Relaxed structures from a DFT study of a neutral Si atom on Ge's site in Cl-covered Ge(001)-2×1

They can include metastable forms and reference structures, such as a clean host or a free molecule. Learned potentials proposed many of the starting structures, and made any amorphous part.

A slab (Cl8Ge111H16Si), relaxed in r2SCAN+rVV10 with the first 32 atoms held:
136
Lattice="11.3144 0 0 0 11.3144 0 0 0 35" pbc="T T F"
H 3.415 0.586 6
H 9.072 0.586 6
H 5.071 2.242 6
H 10.728 2.242 6
H 0.586 3.415 6
H 6.244 3.415 6
H 2.242 5.071 6
H 7.899 5.071 6
H 3.415 6.244 6
H 9.072 6.244 6
H 5.071 7.899 6
H 10.728 7.899 6
H 0.586 9.072 6
H 6.244 9.072 6
H 2.242 10.728 6
H 7.899 10.728 6
Ge 4.243 1.414 7
Ge 9.9 1.414 7
Ge 1.414 4.243 7
Ge 7.072 4.243 7
Ge 4.243 7.072 7
Ge 9.9 7.072 7
Ge 1.414 9.9 7
Ge 7.072 9.9 7
Ge 0 0 8.414
Ge 5.657 0 8.414
Ge 2.829 2.829 8.414
Ge 8.486 2.829 8.414
Ge 0 5.657 8.414
Ge 5.657 5.657 8.414
Ge 2.829 8.486 8.414
Ge 8.486 8.486 8.414
Ge 1.414 1.414 9.818
Ge 7.072 1.414 9.824
Ge 4.243 4.243 9.824
Ge 9.9 4.243 9.818
Ge 1.415 7.071 9.824
Ge 7.072 7.071 9.818
Ge 4.243 9.9 9.818
Ge 9.9 9.9 9.824
Ge 2.829 0 11.226
Ge 8.486 0 11.238
Ge 0 2.829 11.226
Ge 5.657 2.829 11.238
Ge 2.829 5.657 11.238
Ge 8.486 5.657 11.226
Ge 0 8.486 11.238
Ge 5.657 8.485 11.226
Ge 4.238 1.409 12.644
Ge 9.906 1.419 12.644
Ge 1.409 4.238 12.644
Ge 7.077 4.248 12.644
Ge 4.249 7.076 12.644
Ge 9.895 7.066 12.644
Ge 1.419 9.905 12.644
Ge 7.067 9.894 12.643
Ge 0.007 0.007 14.057
Ge 2.822 2.821 14.056
Ge 8.493 2.836 14.056
Ge 11.307 5.65 14.056
Ge 5.665 5.664 14.058
Ge 2.836 8.493 14.056
Ge 8.479 8.478 14.057
Ge 5.651 11.307 14.055
Ge 7.071 1.414 15.447
Ge 4.243 4.242 15.449
Ge 1.415 7.071 15.447
Ge 9.9 9.9 15.447
Ge 1.415 1.414 15.491
Ge 9.9 4.243 15.49
Ge 7.072 7.072 15.493
Ge 4.243 9.9 15.49
Ge 8.486 0 16.85
Ge 2.83 -0.001 16.912
Ge 0 2.829 16.912
Ge 5.657 2.827 16.852
Ge 2.828 5.657 16.852
Ge 8.487 5.656 16.914
Ge 0.001 8.486 16.85
Ge 5.657 8.487 16.914
Ge 4.266 1.436 18.297
Ge 9.877 1.391 18.294
Ge 7.049 4.218 18.295
Ge 1.437 4.266 18.297
Ge 4.219 7.049 18.296
Ge 9.927 7.094 18.296
Ge 1.391 9.877 18.295
Ge 7.094 9.926 18.295
Ge 5.688 0.032 19.713
Ge 8.454 2.794 19.709
Ge 2.859 2.858 19.709
Ge 5.626 5.626 19.707
Ge 0.032 5.688 19.713
Ge 2.794 8.454 19.709
Ge 8.52 8.52 19.704
Ge 11.284 11.284 19.708
Ge 1.414 1.414 21.031
Ge 9.898 4.239 21.028
Ge 7.075 7.074 21.018
Ge 4.24 9.898 21.028
Ge 7.072 1.415 21.219
Ge 4.242 4.242 21.21
Ge 1.415 7.071 21.219
Ge 9.902 9.902 21.211
Ge 2.829 0 22.411
Ge 0 2.829 22.411
Ge 8.486 5.662 22.4
Ge 5.662 8.486 22.4
Ge 5.66 2.837 22.664
Ge 2.837 5.659 22.665
Ge 11.312 8.488 22.664
Ge 8.488 11.312 22.664
Ge 4.18 1.349 23.961
Ge 9.962 1.485 23.965
Ge 1.35 4.179 23.96
Ge 7.117 4.347 23.963
Ge 9.825 7.008 23.958
Ge 4.348 7.116 23.963
Ge 7.009 9.824 23.958
Ge 1.485 9.961 23.965
Ge 0.524 0.523 25.219
Ge 2.306 2.305 25.213
Ge 8.995 3.368 25.205
Ge 10.788 5.137 25.207
Si 6.17 6.17 25.202
Ge 7.917 7.917 25.198
Ge 3.369 8.994 25.205
Ge 5.138 10.787 25.208
Cl 5.675 5.675 27.123
Cl 2.837 2.837 27.231
Cl 8.472 2.845 27.227
Cl 11.312 5.661 27.227
Cl 8.426 8.425 27.23
Cl 2.845 8.47 27.227
Cl 5.661 11.311 27.228
Cl 11.313 11.312 27.237

A slab (Cl8Ge111H16Si), relaxed in r2SCAN+rVV10 with the first 32 atoms held:
136
Lattice="11.3144 0 0 0 11.3144 0 0 0 35" pbc="T T F"
H 3.415 0.586 6
H 9.072 0.586 6
H 5.071 2.242 6
H 10.728 2.242 6
H 0.586 3.415 6
H 6.244 3.415 6
H 2.242 5.071 6
H 7.899 5.071 6
H 3.415 6.244 6
H 9.072 6.244 6
H 5.071 7.899 6
H 10.728 7.899 6
H 0.586 9.072 6
H 6.244 9.072 6
H 2.242 10.728 6
H 7.899 10.728 6
Ge 4.243 1.414 7
Ge 9.9 1.414 7
Ge 1.414 4.243 7
Ge 7.072 4.243 7
Ge 4.243 7.072 7
Ge 9.9 7.072 7
Ge 1.414 9.9 7
Ge 7.072 9.9 7
Ge 0 0 8.414
Ge 5.657 0 8.414
Ge 2.829 2.829 8.414
Ge 8.486 2.829 8.414
Ge 0 5.657 8.414
Ge 5.657 5.657 8.414
Ge 2.829 8.486 8.414
Ge 8.486 8.486 8.414
Ge 1.414 1.414 9.818
Ge 7.072 1.414 9.824
Ge 4.243 4.243 9.824
Ge 9.9 4.243 9.818
Ge 1.414 7.071 9.824
Ge 7.072 7.071 9.818
Ge 4.243 9.9 9.818
Ge 9.9 9.9 9.824
Ge 2.829 0 11.226
Ge 8.486 0 11.238
Ge 0 2.829 11.225
Ge 5.658 2.829 11.238
Ge 2.829 5.657 11.238
Ge 8.486 5.657 11.226
Ge 0 8.486 11.238
Ge 5.657 8.486 11.225
Ge 4.238 1.409 12.644
Ge 9.906 1.419 12.643
Ge 1.409 4.238 12.644
Ge 7.077 4.248 12.645
Ge 4.248 7.077 12.644
Ge 9.895 7.066 12.644
Ge 1.419 9.905 12.644
Ge 7.067 9.895 12.643
Ge 0.007 0.007 14.056
Ge 2.822 2.822 14.056
Ge 8.494 2.835 14.057
Ge 11.307 5.65 14.056
Ge 5.664 5.665 14.057
Ge 2.836 8.493 14.056
Ge 8.479 8.479 14.056
Ge 5.651 11.307 14.056
Ge 7.072 1.413 15.448
Ge 4.242 4.243 15.448
Ge 1.414 7.071 15.447
Ge 9.9 9.9 15.447
Ge 1.415 1.414 15.49
Ge 9.901 4.242 15.491
Ge 7.071 7.072 15.491
Ge 4.244 9.9 15.49
Ge 0 8.486 16.85
Ge 2.829 0 16.912
Ge 0.002 2.829 16.914
Ge 5.657 2.828 16.85
Ge 2.828 5.657 16.853
Ge 8.485 5.656 16.911
Ge 5.658 8.488 16.914
Ge 8.486 11.313 16.852
Ge 4.267 1.438 18.294
Ge 9.878 1.39 18.295
Ge 7.048 4.219 18.295
Ge 1.439 4.266 18.3
Ge 4.219 7.05 18.295
Ge 9.923 7.094 18.292
Ge 1.391 9.877 18.294
Ge 7.095 9.924 18.299
Ge 5.688 0.035 19.712
Ge 8.454 2.795 19.707
Ge 2.864 2.859 19.712
Ge 5.624 5.626 19.707
Ge 0.028 5.689 19.708
Ge 2.797 8.456 19.708
Ge 8.518 8.514 19.708
Ge 11.285 11.283 19.708
Ge 1.417 1.413 21.028
Ge 9.898 4.241 21.026
Ge 7.07 7.07 21.026
Ge 4.241 9.903 21.028
Ge 7.071 1.418 21.218
Ge 4.247 4.242 21.218
Ge 1.413 7.072 21.21
Ge 9.901 9.899 21.21
Ge 2.835 0.007 22.413
Ge 0 2.826 22.404
Ge 8.475 5.647 22.411
Ge 5.655 8.486 22.404
Ge 5.681 2.852 22.679
Ge 2.823 5.656 22.659
Ge 0.001 8.486 22.658
Ge 8.485 11.309 22.659
Si 7.151 4.322 23.925
Ge 4.187 1.358 23.967
Ge 9.959 1.484 23.954
Ge 1.343 4.174 23.96
Ge 9.832 7.003 23.957
Ge 4.314 7.129 23.953
Ge 7.004 9.828 23.96
Ge 1.482 9.968 23.962
Ge 0.518 0.528 25.213
Ge 2.304 2.306 25.215
Ge 8.97 3.364 25.174
Ge 10.774 5.124 25.206
Ge 6.194 6.141 25.174
Ge 7.953 7.945 25.206
Ge 3.357 9.003 25.212
Ge 5.135 10.789 25.215
Cl 11.303 0.002 27.23
Cl 2.817 2.828 27.237
Cl 8.421 2.83 27.184
Cl 5.659 5.592 27.184
Cl 11.284 5.63 27.232
Cl 2.829 8.473 27.228
Cl 8.459 8.455 27.233
Cl 5.657 11.303 27.237

A slab (Cl8Ge111H16Si), relaxed in r2SCAN+rVV10 with the first 32 atoms held:
136
Lattice="11.3144 0 0 0 11.3144 0 0 0 35" pbc="T T F"
H 3.415 0.586 6
H 9.072 0.586 6
H 5.071 2.242 6
H 10.728 2.242 6
H 0.586 3.415 6
H 6.244 3.415 6
H 2.242 5.071 6
H 7.899 5.071 6
H 3.415 6.244 6
H 9.072 6.244 6
H 5.071 7.899 6
H 10.728 7.899 6
H 0.586 9.072 6
H 6.244 9.072 6
H 2.242 10.728 6
H 7.899 10.728 6
Ge 4.243 1.414 7
Ge 9.9 1.414 7
Ge 1.414 4.243 7
Ge 7.072 4.243 7
Ge 4.243 7.072 7
Ge 9.9 7.072 7
Ge 1.414 9.9 7
Ge 7.072 9.9 7
Ge 0 0 8.414
Ge 5.657 0 8.414
Ge 2.829 2.829 8.414
Ge 8.486 2.829 8.414
Ge 0 5.657 8.414
Ge 5.657 5.657 8.414
Ge 2.829 8.486 8.414
Ge 8.486 8.486 8.414
Ge 1.414 1.414 9.818
Ge 7.071 1.414 9.825
Ge 4.243 4.243 9.825
Ge 9.9 4.243 9.818
Ge 1.414 7.071 9.824
Ge 7.072 7.071 9.818
Ge 4.243 9.9 9.818
Ge 9.9 9.9 9.824
Ge 2.829 0 11.225
Ge 8.486 0 11.238
Ge 0 2.829 11.225
Ge 5.657 2.829 11.239
Ge 2.829 5.657 11.238
Ge 8.486 5.657 11.226
Ge 0 8.486 11.238
Ge 5.657 8.486 11.225
Ge 4.237 1.408 12.645
Ge 9.906 1.419 12.643
Ge 1.409 4.238 12.643
Ge 7.078 4.249 12.645
Ge 4.248 7.077 12.643
Ge 9.895 7.066 12.644
Ge 1.42 9.905 12.644
Ge 7.067 9.894 12.643
Ge 0.007 0.008 14.056
Ge 2.821 2.821 14.057
Ge 8.494 2.836 14.057
Ge 11.307 5.649 14.056
Ge 5.665 5.666 14.057
Ge 2.836 8.493 14.056
Ge 8.479 8.479 14.056
Ge 5.65 11.306 14.056
Ge 7.071 1.414 15.446
Ge 4.243 4.243 15.446
Ge 1.415 7.071 15.446
Ge 9.9 9.901 15.446
Ge 1.413 1.415 15.492
Ge 9.902 4.242 15.492
Ge 7.071 7.073 15.492
Ge 4.244 9.898 15.492
Ge 8.486 0 16.849
Ge 5.657 2.828 16.85
Ge 2.829 5.657 16.85
Ge 0 8.486 16.848
Ge 2.829 0 16.911
Ge 0.001 2.828 16.918
Ge 8.486 5.657 16.911
Ge 5.657 8.486 16.918
Ge 4.267 1.438 18.294
Ge 9.872 1.391 18.297
Ge 7.048 4.219 18.294
Ge 1.443 4.266 18.298
Ge 4.219 7.043 18.298
Ge 9.924 7.095 18.292
Ge 1.391 9.877 18.292
Ge 7.095 9.928 18.298
Ge 5.69 0.038 19.713
Ge 8.448 2.796 19.712
Ge 2.867 2.861 19.713
Ge 5.625 5.619 19.712
Ge 0.032 5.689 19.705
Ge 2.797 8.454 19.705
Ge 8.518 8.517 19.705
Ge 11.283 11.283 19.704
Ge 1.414 1.415 21.022
Ge 9.9 4.242 21.022
Ge 7.071 7.072 21.022
Ge 4.243 9.9 21.022
Ge 7.051 1.435 21.232
Ge 4.264 4.222 21.232
Ge 1.417 7.07 21.208
Ge 9.898 9.903 21.208
Ge 2.834 0.006 22.4
Ge 0 2.828 22.402
Ge 8.48 5.652 22.399
Ge 5.657 8.486 22.402
Si 5.657 2.828 22.647
Ge 8.483 0.003 22.658
Ge 2.831 5.654 22.658
Ge 0 8.486 22.657
Ge 4.202 1.373 23.925
Ge 7.113 4.283 23.925
Ge 9.971 1.477 23.956
Ge 1.344 4.179 23.955
Ge 9.83 7.001 23.954
Ge 4.307 7.141 23.956
Ge 7.008 9.83 23.955
Ge 1.485 9.971 23.955
Ge 0.538 0.532 25.207
Ge 2.323 2.311 25.193
Ge 8.992 3.347 25.193
Ge 10.778 5.125 25.205
Ge 6.176 6.163 25.193
Ge 7.954 7.948 25.205
Ge 3.361 9.023 25.206
Ge 5.139 10.808 25.192
Cl 0.019 0.018 27.229
Cl 5.66 0.027 27.21
Cl 2.856 2.831 27.21
Cl 8.46 2.827 27.211
Cl 5.656 5.632 27.211
Cl 11.298 5.641 27.227
Cl 2.845 8.503 27.228
Cl 8.471 8.469 27.227

A slab (Cl8Ge111H16Si), relaxed in r2SCAN+rVV10 with the first 32 atoms held:
136
Lattice="11.3144 0 0 0 11.3144 0 0 0 35" pbc="T T F"
H 3.415 0.586 6
H 9.072 0.586 6
H 5.071 2.242 6
H 10.728 2.242 6
H 0.586 3.415 6
H 6.244 3.415 6
H 2.242 5.071 6
H 7.899 5.071 6
H 3.415 6.244 6
H 9.072 6.244 6
H 5.071 7.899 6
H 10.728 7.899 6
H 0.586 9.072 6
H 6.244 9.072 6
H 2.242 10.728 6
H 7.899 10.728 6
Ge 4.243 1.414 7
Ge 9.9 1.414 7
Ge 1.414 4.243 7
Ge 7.072 4.243 7
Ge 4.243 7.072 7
Ge 9.9 7.072 7
Ge 1.414 9.9 7
Ge 7.072 9.9 7
Ge 0 0 8.414
Ge 5.657 0 8.414
Ge 2.829 2.829 8.414
Ge 8.486 2.829 8.414
Ge 0 5.657 8.414
Ge 5.657 5.657 8.414
Ge 2.829 8.486 8.414
Ge 8.486 8.486 8.414
Ge 1.414 1.414 9.818
Ge 7.072 1.414 9.824
Ge 4.243 4.243 9.824
Ge 9.9 4.243 9.818
Ge 1.414 7.071 9.824
Ge 7.072 7.071 9.818
Ge 4.243 9.9 9.818
Ge 9.9 9.9 9.824
Ge 2.829 0 11.226
Ge 8.486 0 11.237
Ge 0 2.829 11.226
Ge 5.657 2.829 11.237
Ge 2.829 5.657 11.237
Ge 8.486 5.657 11.228
Ge 0 8.486 11.237
Ge 5.657 8.485 11.226
Ge 4.239 1.409 12.644
Ge 9.905 1.419 12.643
Ge 1.409 4.238 12.643
Ge 7.076 4.247 12.645
Ge 4.248 7.076 12.643
Ge 9.896 7.067 12.645
Ge 1.419 9.904 12.644
Ge 7.067 9.895 12.643
Ge 0.007 0.007 14.056
Ge 2.822 2.822 14.056
Ge 8.493 2.834 14.057
Ge 5.663 5.664 14.057
Ge 11.309 5.651 14.057
Ge 2.836 8.492 14.056
Ge 8.48 8.48 14.057
Ge 5.651 11.307 14.055
Ge 7.072 1.412 15.449
Ge 4.241 4.243 15.449
Ge 1.417 7.071 15.449
Ge 9.9 9.902 15.449
Ge 1.414 1.415 15.489
Ge 9.9 4.243 15.489
Ge 7.072 7.071 15.489
Ge 4.244 9.9 15.489
Ge 5.657 2.827 16.85
Ge 2.829 0 16.909
Ge 8.486 0 16.857
Ge 0 2.829 16.91
Ge 2.829 5.657 16.858
Ge 8.486 5.657 16.91
Ge 0.001 8.487 16.85
Ge 5.658 8.485 16.91
Ge 4.265 1.436 18.293
Ge 9.878 1.396 18.298
Ge 7.048 4.219 18.292
Ge 1.433 4.265 18.298
Ge 4.225 7.049 18.298
Ge 9.924 7.095 18.292
Ge 1.393 9.878 18.293
Ge 7.094 9.918 18.298
Ge 5.687 0.029 19.706
Ge 8.455 2.804 19.711
Ge 2.858 2.858 19.706
Ge 5.633 5.626 19.711
Ge 0.025 5.688 19.711
Ge 2.8 8.456 19.706
Ge 8.517 8.51 19.711
Ge 11.285 11.285 19.706
Ge 1.412 1.417 21.028
Ge 9.878 4.265 21.045
Ge 7.094 7.049 21.045
Ge 4.246 9.898 21.029
Ge 7.071 1.414 21.206
Ge 4.243 4.242 21.206
Ge 1.415 7.073 21.206
Ge 9.901 9.901 21.206
Ge 2.829 0 22.411
Ge 11.307 2.835 22.404
Si 8.486 5.657 22.398
Ge 5.664 8.478 22.404
Ge 8.486 0 22.654
Ge 5.661 2.832 22.653
Ge 2.829 5.657 22.654
Ge 11.311 8.483 22.653
Ge 7.159 4.33 23.914
Ge 9.813 6.984 23.914
Ge 4.181 1.352 23.961
Ge 9.966 1.479 23.956
Ge 1.349 4.177 23.954
Ge 4.308 7.136 23.956
Ge 7.007 9.835 23.955
Ge 1.476 9.962 23.962
Ge 0.523 0.525 25.212
Ge 2.304 2.306 25.211
Ge 9.008 3.358 25.195
Ge 10.786 5.136 25.194
Ge 6.187 6.179 25.195
Ge 7.965 7.957 25.195
Ge 3.354 9.008 25.211
Ge 5.135 10.79 25.211
Cl 11.311 0.011 27.233
Cl 2.82 2.834 27.231
Cl 8.449 2.842 27.206
Cl 5.672 5.62 27.206
Cl 11.304 5.697 27.204
Cl 2.838 8.481 27.231
Cl 8.525 8.474 27.205
Cl 5.663 11.305 27.231

A slab (Cl8Ge111H16Si), relaxed in r2SCAN+rVV10 with the first 32 atoms held:
136
Lattice="11.3144 0 0 0 11.3144 0 0 0 35" pbc="T T F"
H 3.415 0.586 6
H 9.072 0.586 6
H 5.071 2.242 6
H 10.728 2.242 6
H 0.586 3.415 6
H 6.244 3.415 6
H 2.242 5.071 6
H 7.899 5.071 6
H 3.415 6.244 6
H 9.072 6.244 6
H 5.071 7.899 6
H 10.728 7.899 6
H 0.586 9.072 6
H 6.244 9.072 6
H 2.242 10.728 6
H 7.899 10.728 6
Ge 4.243 1.414 7
Ge 9.9 1.414 7
Ge 1.414 4.243 7
Ge 7.072 4.243 7
Ge 4.243 7.072 7
Ge 9.9 7.072 7
Ge 1.414 9.9 7
Ge 7.072 9.9 7
Ge 0 0 8.414
Ge 5.657 0 8.414
Ge 2.829 2.829 8.414
Ge 8.486 2.829 8.414
Ge 0 5.657 8.414
Ge 5.657 5.657 8.414
Ge 2.829 8.486 8.414
Ge 8.486 8.486 8.414
Ge 1.414 1.414 9.818
Ge 7.072 1.414 9.824
Ge 4.243 4.243 9.825
Ge 9.9 4.243 9.817
Ge 1.414 7.071 9.824
Ge 7.072 7.071 9.818
Ge 4.243 9.9 9.817
Ge 9.9 9.9 9.824
Ge 2.829 0 11.225
Ge 8.486 0 11.238
Ge 0 2.829 11.225
Ge 5.658 2.828 11.239
Ge 2.828 5.658 11.239
Ge 8.486 5.657 11.225
Ge 0 8.485 11.238
Ge 5.657 8.486 11.225
Ge 4.238 1.408 12.644
Ge 9.906 1.42 12.643
Ge 1.408 4.238 12.644
Ge 7.078 4.248 12.644
Ge 4.248 7.078 12.644
Ge 9.895 7.066 12.643
Ge 1.42 9.905 12.643
Ge 7.066 9.895 12.643
Ge 0.008 0.007 14.055
Ge 2.822 2.822 14.055
Ge 8.495 2.836 14.058
Ge 11.305 5.65 14.058
Ge 5.664 5.664 14.055
Ge 2.836 8.495 14.058
Ge 8.479 8.479 14.055
Ge 5.65 11.305 14.057
Ge 7.071 1.414 15.446
Ge 4.243 4.243 15.446
Ge 1.415 7.071 15.446
Ge 9.901 9.9 15.445
Ge 1.415 1.415 15.489
Ge 9.9 4.243 15.496
Ge 7.071 7.071 15.489
Ge 4.243 9.9 15.496
Ge 8.486 0 16.848
Ge 5.657 2.828 16.849
Ge 2.829 5.657 16.849
Ge 0 8.486 16.848
Ge 2.829 0.005 16.915
Ge 0.006 2.828 16.915
Ge 8.481 5.657 16.915
Ge 5.657 8.48 16.915
Ge 4.266 1.445 18.299
Ge 9.877 1.391 18.291
Ge 7.041 4.22 18.299
Ge 1.446 4.266 18.299
Ge 4.22 7.041 18.299
Ge 9.923 7.094 18.291
Ge 1.392 9.877 18.291
Ge 7.095 9.923 18.291
Ge 5.689 0.031 19.703
Ge 8.455 2.797 19.703
Ge 2.882 2.882 19.729
Ge 5.604 5.604 19.728
Ge 0.032 5.688 19.703
Ge 2.797 8.454 19.703
Ge 8.514 8.514 19.702
Ge 11.287 11.286 19.702
Ge 1.42 1.42 21.02
Ge 9.9 4.243 21.022
Ge 7.066 7.066 21.02
Ge 4.243 9.9 21.022
Ge 7.066 1.42 21.205
Si 4.243 4.243 21.204
Ge 1.42 7.066 21.205
Ge 9.9 9.9 21.205
Ge 2.826 -0.001 22.4
Ge -0.001 2.826 22.399
Ge 8.486 5.66 22.4
Ge 5.66 8.486 22.399
Ge 5.634 2.851 22.629
Ge 2.852 5.634 22.629
Ge 8.483 0.003 22.653
Ge 0.003 8.484 22.652
Ge 4.175 1.354 23.943
Ge 1.355 4.174 23.943
Ge 7.132 4.31 23.944
Ge 4.311 7.131 23.944
Ge 9.967 1.477 23.952
Ge 9.834 7.008 23.951
Ge 7.008 9.834 23.951
Ge 1.478 9.966 23.952
Ge 0.524 0.523 25.208
Ge 2.304 2.304 25.203
Ge 9.008 3.353 25.195
Ge 10.794 5.133 25.195
Ge 6.183 6.182 25.204
Ge 7.963 7.962 25.207
Ge 3.353 9.007 25.195
Ge 5.133 10.793 25.195
Cl 5.651 0.004 27.215
Cl 2.833 2.832 27.22
Cl 8.484 2.836 27.216
Cl 0.005 5.652 27.215
Cl 5.655 5.655 27.221
Cl 2.835 8.483 27.216
Cl 8.489 8.489 27.224
Cl 11.313 11.313 27.226

A slab (Cl8Ge111H16Si), relaxed in r2SCAN+rVV10 with the first 32 atoms held:
136
Lattice="11.3144 0 0 0 11.3144 0 0 0 35" pbc="T T F"
H 3.415 0.586 6
H 9.072 0.586 6
H 5.071 2.242 6
H 10.728 2.242 6
H 0.586 3.415 6
H 6.244 3.415 6
H 2.242 5.071 6
H 7.899 5.071 6
H 3.415 6.244 6
H 9.072 6.244 6
H 5.071 7.899 6
H 10.728 7.899 6
H 0.586 9.072 6
H 6.244 9.072 6
H 2.242 10.728 6
H 7.899 10.728 6
Ge 4.243 1.414 7
Ge 9.9 1.414 7
Ge 1.414 4.243 7
Ge 7.072 4.243 7
Ge 4.243 7.072 7
Ge 9.9 7.072 7
Ge 1.414 9.9 7
Ge 7.072 9.9 7
Ge 0 0 8.414
Ge 5.657 0 8.414
Ge 2.829 2.829 8.414
Ge 8.486 2.829 8.414
Ge 0 5.657 8.414
Ge 5.657 5.657 8.414
Ge 2.829 8.486 8.414
Ge 8.486 8.486 8.414
Ge 1.414 1.414 9.818
Ge 7.072 1.414 9.824
Ge 4.243 4.243 9.824
Ge 9.9 4.243 9.818
Ge 1.414 7.071 9.824
Ge 7.072 7.071 9.819
Ge 4.243 9.9 9.818
Ge 9.9 9.9 9.824
Ge 2.829 0 11.226
Ge 8.486 0 11.237
Ge 0 2.829 11.226
Ge 5.658 2.829 11.237
Ge 2.829 5.657 11.237
Ge 8.487 5.657 11.227
Ge 0 8.485 11.237
Ge 5.657 8.486 11.227
Ge 4.239 1.41 12.643
Ge 9.905 1.419 12.643
Ge 1.41 4.238 12.643
Ge 7.077 4.247 12.644
Ge 4.247 7.077 12.645
Ge 9.897 7.066 12.645
Ge 1.419 9.904 12.643
Ge 7.067 9.896 12.644
Ge 0.007 0.007 14.055
Ge 2.822 2.822 14.055
Ge 8.492 2.833 14.057
Ge 5.665 5.664 14.055
Ge 11.31 5.651 14.058
Ge 2.833 8.492 14.058
Ge 8.479 8.479 14.055
Ge 5.651 11.31 14.057
Ge 4.243 4.243 15.446
Ge 9.9 9.9 15.446
Ge 1.415 1.414 15.487
Ge 7.072 1.414 15.453
Ge 9.901 4.242 15.488
Ge 1.414 7.072 15.454
Ge 7.072 7.072 15.489
Ge 4.243 9.901 15.488
Ge 2.829 0 16.909
Ge 0.001 2.828 16.909
Ge 5.657 2.834 16.854
Ge 2.834 5.657 16.855
Ge 8.487 5.656 16.909
Ge 5.656 8.487 16.909
Ge 11.309 8.486 16.855
Ge 8.486 11.309 16.855
Ge 4.266 1.437 18.292
Ge 9.878 1.391 18.292
Ge 7.049 4.227 18.298
Ge 1.438 4.265 18.292
Ge 4.227 7.049 18.298
Ge 9.916 7.094 18.298
Ge 1.392 9.878 18.292
Ge 7.094 9.916 18.298
Ge 5.688 0.031 19.704
Ge 8.455 2.798 19.703
Ge 2.862 2.862 19.704
Ge 0.031 5.688 19.704
Ge 5.651 5.651 19.724
Ge 2.798 8.455 19.704
Ge 8.492 8.492 19.725
Ge 11.281 11.281 19.704
Ge 1.414 1.414 21.024
Ge 9.894 4.249 21.023
Si 7.072 7.072 21.025
Ge 4.249 9.894 21.023
Ge 7.072 1.414 21.206
Ge 4.25 4.25 21.203
Ge 1.415 7.072 21.206
Ge 9.894 9.894 21.203
Ge 11.311 2.831 22.403
Ge 8.462 5.68 22.377
Ge 5.68 8.463 22.377
Ge 2.831 11.312 22.403
Ge 5.656 2.83 22.652
Ge 2.83 5.656 22.652
Ge 11.313 8.487 22.652
Ge 8.487 11.313 22.652
Ge 7.137 4.318 23.942
Ge 9.825 7.007 23.941
Ge 4.319 7.136 23.941
Ge 7.007 9.825 23.941
Ge 4.178 1.35 23.953
Ge 9.966 1.478 23.954
Ge 1.35 4.177 23.953
Ge 1.479 9.965 23.954
Ge 0.525 0.524 25.209
Ge 2.305 2.305 25.208
Ge 9.008 3.357 25.194
Ge 10.787 5.136 25.193
Ge 6.182 6.181 25.208
Ge 7.962 7.962 25.207
Ge 3.358 9.007 25.194
Ge 5.136 10.786 25.193
Cl 0.001 0.001 27.228
Cl 2.83 2.83 27.226
Cl 8.468 2.843 27.211
Cl 5.651 5.651 27.223
Cl 11.303 5.677 27.209
Cl 2.842 8.467 27.21
Cl 8.494 8.494 27.222
Cl 5.677 11.302 27.21
